Relaxed surfaces of AgReO3 (Pn-3)

Miller indices refer to the conventional cell with roughly a = 9.2 Å. A slab's termination, or an adsorbate's site, needn't be the most stable one. Unless it was free, the lattice is the bulk crystal's, which may come from another functional.

A (100) slab (24 Ag, 72 O and 24 Re atoms, net moment 3.1 μB), relaxed in r2SCAN with the first 63 atoms held:
120
Lattice="9.232 0 0 0 9.232 0 0 0 32.5927" pbc="T T F"
O 2.308 2.308 11.485
O 5.63 2.321 11.876
O 8.218 2.295 11.876
Ag 0 0 12.287
Ag 4.616 4.616 12.287
O 1.014 6.937 12.698
O 3.602 6.911 12.698
O 6.924 6.924 13.089
O 6.937 0.411 13.3
Re 6.924 2.308 13.321
O 6.911 4.205 13.3
Ag 3.299 1.317 13.604
Ag 1.317 3.299 13.604
O 5.418 2.308 14.595
O 8.43 2.308 14.595
O 2.308 5.418 14.595
O 5.027 5.63 14.582
Re 6.924 5.65 14.595
O 8.821 5.63 14.608
Re 1.034 6.924 14.595
Re 3.582 6.924 14.595
O 5.027 8.218 14.608
Re 6.924 8.198 14.595
O 8.821 8.218 14.582
O 2.308 8.43 14.595
Ag 1.317 1.317 15.586
Ag 3.299 3.299 15.586
O 6.911 0.411 15.889
Re 6.924 2.308 15.869
O 6.937 4.205 15.889
O 6.924 6.924 16.101
O 1.014 6.911 16.492
O 3.602 6.937 16.492
Ag 4.616 0 16.903
Ag 0 4.616 16.903
O 5.63 2.295 17.314
O 8.218 2.321 17.314
O 2.308 2.308 17.705
O 2.295 5.027 17.916
Re 2.308 6.924 17.937
O 2.321 8.821 17.916
Ag 5.933 5.933 18.22
Ag 7.915 7.915 18.22
O 6.924 0.802 19.211
O 0.411 1.014 19.224
Re 2.308 1.034 19.211
O 4.205 1.014 19.198
Re 5.65 2.308 19.211
Re 8.198 2.308 19.211
O 0.411 3.602 19.198
Re 2.308 3.582 19.211
O 4.205 3.602 19.224
O 6.924 3.814 19.211
O 0.802 6.924 19.211
O 3.814 6.924 19.211
Ag 7.915 5.933 20.202
Ag 5.933 7.915 20.202
O 2.321 5.027 20.505
Re 2.308 6.924 20.485
O 2.295 8.821 20.505
O 2.308 2.308 20.717
O 5.63 2.321 21.108
O 8.218 2.295 21.108
O 0.906 6.841 7.221
O 3.71 7.007 7.221
O 5.565 2.275 8.158
O 8.282 2.341 8.158
Re 2.308 6.924 8.232
O 2.308 2.308 8.508
Ag 8.567 5.458 8.529
Ag 5.281 8.39 8.529
O 2.318 5.099 8.622
O 2.298 8.749 8.622
Ag 5.891 5.874 9.394
Ag 7.957 7.974 9.394
Re 5.63 2.296 9.86
Re 8.218 2.32 9.86
O 6.943 0.823 10.015
O 4.219 0.945 10.004
O 0.391 0.965 10.035
Re 2.312 1.043 9.97
Re 2.304 3.573 9.97
O 0.397 3.671 10.004
O 4.225 3.651 10.035
O 6.905 3.793 10.015
O 0.994 6.949 9.955
O 3.622 6.899 9.955
O 2.307 5.023 11.304
Ag 8 5.867 11.261
Re 2.308 6.924 11.294
Ag 5.848 7.981 11.261
O 2.309 8.825 11.304
Ag 5.35 5.243 20.948
Ag 8.497 8.605 20.948
O 3.678 6.885 22
O 0.938 6.963 22
Re 6.924 2.308 22.493
Ag 3.528 1.608 22.594
Ag 1.088 3.008 22.594
O 6.924 6.924 22.723
O 7.018 0.428 22.825
O 6.83 4.188 22.825
Re 0.949 6.863 23.805
Re 3.667 6.985 23.805
O 5.404 2.261 23.946
O 8.444 2.355 23.946
O 8.845 5.591 24.038
O 5.003 8.257 24.038
Re 6.893 5.656 24.204
Re 6.954 8.192 24.204
O 4.878 5.63 24.269
O 8.97 8.218 24.269
Ag 1.692 1.103 24.504
Ag 2.924 3.513 24.504
O 2.289 5.71 24.522
O 2.327 8.138 24.522
Re 6.924 2.308 24.959
O 6.964 0.684 25.678
O 6.884 3.932 25.678
O 6.924 6.924 25.66
